Relaxed point defects in HfTeO5 (Cc)

Each is one defect in a periodic cell, named by the atoms that it adds and removes. Nearby atoms may have rearranged, and its site needn't be the most stable one. Unless it was free, the lattice is the bulk crystal's, which may come from another functional.

One O vacancy (Hf10O49Te10, charge +3, atomic moments summing to 0.8 μB), loosely relaxed in r2SCAN:
69
Lattice="6.6361 -7.152 -0.0615 -8.071 -2.384 5.3588 -5.2012 -7.152 -5.2359" pbc="T T T"
Te -0.777 -13.109 -4.071
Hf -3.999 -10.85 -3.918
Hf -3.916 -5.824 -3.777
O -5.737 -6.709 -3.712
O -1.748 -14.626 -3.223
O -1.697 -9.846 -3.242
O -4.367 -9.151 -3.103
O 2.14 -11.474 -2.733
O -0.713 -12.24 -2.388
O -7.333 -9.814 -2.418
O -0.617 -7.343 -2.437
O 3.465 -8.906 -2.138
O -3.266 -11.503 -1.99
O -3.201 -6.741 -1.965
Te -1.593 -10.77 -1.49
Te -1.527 -5.943 -1.457
Hf 1.953 -10.082 -1.45
Te -8.14 -8.378 -1.385
Hf -4.569 -8.364 -1.395
Hf -4.646 -13.102 -1.212
O -6.502 -12.337 -1.094
O 0.047 -10.032 -1.099
O -6.45 -7.608 -1.081
Hf 2.014 -6.122 -1.147
O 0.197 -5.258 -1.113
O -2.498 -14.024 -0.581
O -2.49 -9.219 -0.623
O 4.206 -6.867 -0.625
O -2.564 -4.53 -0.57
O -9.067 -11.653 -0.467
O -5.077 -9.977 -0.456
O 1.579 -7.893 -0.49
O 1.554 -2.913 -0.418
O -5.107 -14.71 -0.268
O -1.431 -11.636 0.203
O -1.322 -6.888 0.193
O -1.461 -2.136 0.163
O -7.979 -14.042 0.332
O -7.924 -9.321 0.274
O -3.905 -7.522 0.586
O 2.693 -5.282 0.646
O -4.063 -2.905 0.634
O -4 -12.269 0.689
O -10.521 -9.96 0.753
Te -2.187 -8.299 1.134
Te -2.334 -3.576 1.147
Te -8.953 -5.888 1.22
Te -8.837 -10.706 1.297
Hf -5.26 -10.458 1.346
O -0.689 -4.364 1.448
O -0.534 -9.085 1.482
Hf 1.303 -8.298 1.456
O -7.302 -6.669 1.523
Hf -5.362 -6.608 1.679
O -7.066 -11.342 1.753
O -3.165 -9.742 2.03
O -3.353 -5.082 2.122
O -5.75 -8.694 2.238
O -9.883 -7.372 2.158
O 0.808 -6.614 2.206
O -5.64 -4.636 2.318
O -2.085 -7.381 2.82
O -8.721 -4.987 2.896
O -4.654 -2.001 3.342
O -4.629 -6.851 3.517
Te -2.882 -10.7 3.83
Te -2.935 -5.998 3.884
O -1.194 -9.996 4.114
Hf -5.978 -3.646 4.177

O in place of one Te atom (Hf10O51Te9, charge -8), loosely relaxed in r2SCAN:
70
Lattice="6.6361 -7.152 -0.0615 -8.071 -2.384 5.3588 -5.2012 -7.152 -5.2359" pbc="T T T"
Te -0.691 -13.193 -4.083
Hf -4.139 -5.863 -3.887
Hf -3.911 -11.048 -3.794
O -1.744 -14.684 -3.343
O -5.77 -7.045 -3.33
O -1.829 -9.887 -3.199
O 2.19 -11.317 -3.038
O -4.408 -9.405 -2.867
O -0.861 -7.483 -2.459
O -0.682 -12.2 -2.396
O -7.369 -9.813 -2.393
O 3.334 -9.216 -2.004
O -3.445 -6.74 -1.964
O -3.196 -11.524 -1.844
Te -8.328 -8.406 -1.453
Te -1.703 -5.993 -1.543
Te -1.535 -10.715 -1.414
O 0.149 -9.92 -1.252
Hf -4.789 -8.276 -1.324
O -0.046 -5.225 -1.303
Hf -4.54 -13.248 -1.235
Hf 1.96 -10.768 -1.214
O -7.108 -12.732 -1.149
O -2.528 -13.982 -0.961
O -6.689 -7.693 -0.984
O -5.993 -11.855 -0.745
O -2.58 -4.419 -0.681
O -2.432 -9.214 -0.557
O 4.185 -6.979 -0.62
O -9.384 -11.479 -0.453
O 1.513 -7.335 -0.482
O -4.923 -14.899 -0.319
O -5.206 -5.213 -0.286
O 1.45 -3.062 -0.321
O -5.031 -9.81 -0.177
O -1.492 -6.812 0.114
O -1.312 -11.583 0.231
O -1.444 -2.15 0.191
O -8.332 -9.144 0.314
O -7.423 -14.631 0.484
O -4.055 -7.506 0.48
O 2.941 -5.126 0.572
O -4.005 -2.677 0.641
O -3.913 -12.399 0.675
O -10.874 -9.982 0.903
Te -2.331 -3.566 1.136
Te -9.097 -10.718 1.202
Hf 1.349 -8.098 1.213
Hf -5.412 -10.978 1.291
Te -2.304 -8.202 1.281
Te -8.748 -6.022 1.286
O -7.411 -11.449 1.443
O -0.435 -8.884 1.381
O -0.658 -4.322 1.373
Hf -5.032 -5.96 1.616
O -3.209 -4.991 1.843
O -6.779 -6.838 1.991
O 1.034 -6.33 2.044
O -3.29 -10.025 2.051
O -10.104 -7.551 2.156
O -5.931 -9.4 2.317
O -5.851 -4.325 2.413
O -8.766 -5.098 2.996
O -4.503 -7.067 3.184
O -1.233 -6.476 3.18
O -4.778 -1.972 3.23
Hf -6.11 -8.099 3.67
Te -3.055 -10.795 3.778
O -1.351 -10.054 4.121
Hf -6.107 -3.751 4.187

O in place of one Te atom (Hf10O51Te9, charge -7, atomic moments summing to 0.9 μB), loosely relaxed in r2SCAN:
70
Lattice="6.6361 -7.152 -0.0615 -8.071 -2.384 5.3588 -5.2012 -7.152 -5.2359" pbc="T T T"
Te -0.699 -13.188 -4.086
Hf -4.143 -5.857 -3.899
Hf -3.913 -11.028 -3.808
O -5.773 -7.03 -3.357
O -1.755 -14.675 -3.336
O -1.825 -9.881 -3.204
O 2.201 -11.313 -3.047
O -4.404 -9.393 -2.886
O -0.86 -7.482 -2.46
O -0.672 -12.204 -2.399
O -7.366 -9.824 -2.394
O 3.349 -9.207 -1.99
O -3.454 -6.742 -1.977
O -3.178 -11.524 -1.863
Te -1.709 -5.994 -1.552
Te -8.318 -8.416 -1.459
Te -1.509 -10.721 -1.43
O 0.161 -9.911 -1.261
Hf -4.8 -8.288 -1.332
O -0.053 -5.22 -1.299
Hf -4.42 -13.224 -1.2
Hf 1.97 -10.773 -1.216
O -7.116 -12.776 -1.145
O -6.686 -7.686 -1.004
O -2.511 -13.989 -0.943
O -6.057 -11.896 -0.749
O -2.577 -4.418 -0.679
O -2.451 -9.233 -0.568
O 4.193 -6.971 -0.614
O -9.373 -11.478 -0.451
O 1.52 -7.328 -0.466
O -4.976 -14.85 -0.364
O -5.187 -5.22 -0.291
O 1.455 -3.067 -0.338
O -5.076 -9.863 -0.215
O -1.512 -6.826 0.098
O -1.296 -11.577 0.221
O -1.429 -2.153 0.204
O -8.314 -9.143 0.309
O -7.441 -14.594 0.491
O -4.082 -7.549 0.477
O 2.921 -5.133 0.582
O -4 -2.684 0.645
O -3.92 -12.366 0.667
O -10.866 -9.954 0.877
Te -2.328 -3.57 1.129
Te -9.093 -10.705 1.201
Te -2.32 -8.262 1.223
Hf 1.338 -8.12 1.217
Hf -5.412 -10.947 1.339
Te -8.701 -6.01 1.325
O -7.402 -11.436 1.443
O -0.438 -8.919 1.357
O -0.66 -4.343 1.409
Hf -5.022 -5.959 1.61
O -3.191 -5.002 1.862
O -6.797 -6.812 1.978
O -3.287 -10.031 2.052
O -10.096 -7.547 2.148
O 0.98 -6.361 2.083
O -5.918 -9.363 2.33
O -5.835 -4.323 2.4
O -8.74 -5.084 3.02
O -4.523 -7.05 3.196
O -4.777 -1.968 3.237
O -1.332 -6.503 3.26
Hf -6.118 -8.081 3.708
Te -3.04 -10.787 3.795
O -1.341 -10.036 4.129
Hf -6.097 -3.754 4.174

Te in place of one O atom (Hf10O49Te11, charge +8), loosely relaxed in r2SCAN:
70
Lattice="6.6361 -7.152 -0.0615 -8.071 -2.384 5.3588 -5.2012 -7.152 -5.2359" pbc="T T T"
Te -0.848 -13.199 -4.161
O -5.649 -6.533 -3.395
O -1.727 -14.616 -3.195
O -1.541 -9.841 -3.184
O -4.322 -9.266 -3.207
O 2.085 -11.439 -2.682
O -0.713 -12.29 -2.397
O -7.312 -9.775 -2.39
O -0.744 -7.306 -2.359
O -3.199 -11.485 -2.083
O -9.863 -9.118 -1.858
O -3.453 -6.669 -1.935
Te -5.511 -5.528 -1.605
Te -1.627 -10.715 -1.444
Hf 1.919 -9.625 -1.381
Hf -4.501 -8.678 -1.433
Te -1.666 -5.882 -1.401
Te -8.149 -8.411 -1.321
Hf -4.775 -12.757 -1.211
Hf 1.841 -6.001 -1.186
O 0.154 -10.352 -1.068
O -6.348 -7.679 -1.053
O -6.691 -12.244 -0.99
O 0.042 -5.156 -1.048
O -2.458 -9.206 -0.618
O 4.294 -6.939 -0.613
O -5.055 -10.314 -0.54
O 1.496 -7.804 -0.473
O -9.061 -6.918 -0.48
O -2.714 -4.5 -0.514
O 1.576 -3.045 -0.493
O -5.112 -14.494 -0.371
O -9.125 -11.686 -0.345
O -1.402 -11.686 0.167
O -1.406 -6.841 0.211
O -1.303 -2.158 0.151
O -7.849 -9.366 0.327
O -7.974 -14.125 0.413
O -3.942 -7.698 0.573
O 2.661 -5.341 0.615
O -4.031 -2.661 0.647
O -3.947 -12.253 0.714
O -10.501 -9.945 0.748
Te -2.356 -3.42 1.11
Te -2.166 -8.255 1.192
Te -8.921 -5.898 1.225
Hf 1.069 -3.854 1.213
Hf -11.725 -8.309 1.265
Te -8.767 -10.689 1.382
Hf -5.133 -10.43 1.381
O -0.503 -9.011 1.494
O -0.867 -4.419 1.546
Hf 1.275 -8.104 1.592
O -7.283 -6.684 1.563
Hf -5.353 -6.744 1.649
O -6.96 -11.24 1.979
O -3.094 -9.71 2.078
O -9.971 -7.367 2.166
O 0.762 -6.37 2.219
O -3.648 -5 2.189
O -5.771 -8.713 2.256
O -5.102 -4.693 2.282
O -2.105 -7.238 2.806
O -8.565 -4.951 2.871
O -4.454 -11.314 3.21
O -4.654 -6.937 3.541
Te -2.719 -10.704 3.821
Te -3.019 -6.052 4.002
Hf -5.878 -3.771 4.178
O -7.697 -2.812 4.302

Te in place of one O atom (Hf10O49Te11, charge +7, atomic moments summing to 0.8 μB), loosely relaxed in r2SCAN:
70
Lattice="6.6361 -7.152 -0.0615 -8.071 -2.384 5.3588 -5.2012 -7.152 -5.2359" pbc="T T T"
Te -0.844 -13.153 -4.187
Hf -4.062 -10.887 -3.98
O -5.656 -6.495 -3.406
O -1.704 -14.606 -3.215
O -1.584 -9.863 -3.212
O -4.292 -9.151 -3.17
O 2.081 -11.419 -2.646
O -0.717 -12.265 -2.404
O -7.296 -9.786 -2.377
O -0.814 -7.378 -2.359
O -3.213 -11.471 -2.053
O -3.47 -6.657 -1.916
Te -5.524 -5.53 -1.606
Te -1.633 -10.698 -1.436
Hf -4.496 -8.635 -1.37
Te -1.648 -5.91 -1.404
Hf 1.941 -9.661 -1.336
Te -8.145 -8.408 -1.345
Hf -4.726 -12.829 -1.205
Hf 1.88 -5.986 -1.188
O 0.13 -10.288 -1.071
O -6.354 -7.653 -1.077
O 0.064 -5.2 -1.122
O -6.614 -12.26 -0.983
O -2.466 -9.196 -0.599
O 4.272 -6.924 -0.626
O -5.055 -10.262 -0.5
O 1.532 -7.806 -0.487
O -9.074 -6.912 -0.502
O -2.666 -4.524 -0.517
O 1.563 -3.015 -0.49
O -9.104 -11.658 -0.396
O -5.104 -14.544 -0.339
O -1.391 -11.698 0.156
O -1.384 -6.85 0.226
O -1.37 -2.186 0.183
O -7.865 -9.338 0.324
O -7.994 -14.08 0.363
O -3.924 -7.642 0.608
O 2.653 -5.308 0.63
O -3.936 -12.264 0.714
O -10.493 -9.956 0.727
O -4.031 -2.742 0.663
Te -2.165 -8.258 1.223
Te -8.917 -5.909 1.226
Te -2.364 -3.553 1.183
Te -8.777 -10.705 1.347
Hf -11.71 -8.377 1.28
Hf -5.165 -10.413 1.406
O -0.503 -9.038 1.484
O -7.291 -6.73 1.531
O -0.741 -4.379 1.533
Hf 1.292 -8.166 1.561
Hf -5.341 -6.611 1.665
O -6.987 -11.244 1.95
O -3.092 -9.735 2.083
O -9.972 -7.396 2.161
O -3.405 -5.052 2.155
O -5.626 -4.623 2.207
O -5.751 -8.686 2.26
O 0.792 -6.473 2.259
O -2.071 -7.339 2.88
O -8.581 -4.976 2.885
O -4.473 -11.324 3.208
O -4.652 -1.984 3.361
O -4.645 -6.854 3.526
Te -2.747 -10.74 3.857
Te -2.975 -5.987 3.909
Hf -5.92 -3.763 4.103
O -7.731 -2.826 4.331

Te in place of one O atom (Hf10O49Te11, charge -1, atomic moments summing to 0.9 μB), loosely relaxed in r2SCAN:
70
Lattice="6.6361 -7.152 -0.0615 -8.071 -2.384 5.3588 -5.2012 -7.152 -5.2359" pbc="T T T"
Hf -4.101 -6.187 -4.214
Te -0.937 -13.07 -4.024
O 0.663 -13.933 -3.879
Hf -3.594 -10.494 -3.8
O -1.65 -9.831 -3.253
O -1.865 -14.559 -3.154
O 2.185 -11.679 -3.233
O -4.542 -9.004 -3.091
O -0.663 -7.418 -2.547
O -0.604 -12.146 -2.386
O -7.405 -9.752 -2.409
O -3.482 -6.81 -2.233
O 3.395 -9.08 -2.067
O -3.072 -11.494 -1.906
O -9.878 -9.13 -1.771
Te -1.867 -6.01 -1.66
Hf 2.093 -10.789 -1.573
Te -1.439 -10.696 -1.384
Te -8.176 -8.319 -1.404
Hf 2.126 -5.944 -1.288
Hf -4.629 -12.892 -1.213
O -6.581 -12.458 -1.221
Hf -4.712 -8.412 -1.244
O 0.231 -9.922 -1.136
O -6.512 -7.568 -1.138
O -2.637 -4.334 -0.958
O -2.474 -9.199 -0.751
O 0.327 -5.188 -0.769
O -2.422 -13.957 -0.576
O -9.089 -11.65 -0.537
O -5.116 -10.166 -0.47
O 3.893 -6.84 -0.512
O -5.122 -5.12 -0.377
O 1.543 -2.938 -0.436
O -5.036 -14.557 -0.345
O 1.197 -7.467 -0.001
O -7.967 -9.258 0.238
O -1.341 -2.074 0.164
O -8.153 -14.013 0.349
O -1.311 -11.625 0.267
O -4.34 -7.557 0.612
O -3.925 -2.745 0.557
O -3.898 -12.299 0.696
O -10.524 -10.03 0.727
Te -0.09 -6.238 0.847
O 2.596 -5.172 0.763
Te -2.253 -3.491 1.085
Te -8.774 -10.707 1.203
Te -2.417 -8.26 1.203
Te -8.85 -5.922 1.251
Hf -5.312 -5.854 1.346
Hf -5.277 -10.677 1.405
O -7.119 -11.527 1.466
O -0.708 -9.144 1.497
Hf 1.213 -8.974 1.511
O -7.176 -6.646 1.619
O -3.311 -9.818 1.837
O 0.14 -4.653 1.916
O -9.777 -7.478 1.999
O -3.316 -5.337 2.095
O -5.709 -3.988 2.182
O -5.949 -9.14 2.364
O 0.77 -7.013 2.402
O -8.685 -4.983 2.907
O -2.357 -7.706 3.135
O -4.844 -6.729 3.425
Te -2.916 -10.666 3.833
Te -3.05 -6.1 3.844
Hf -5.956 -3.7 4.124
O -7.625 -2.719 4.497
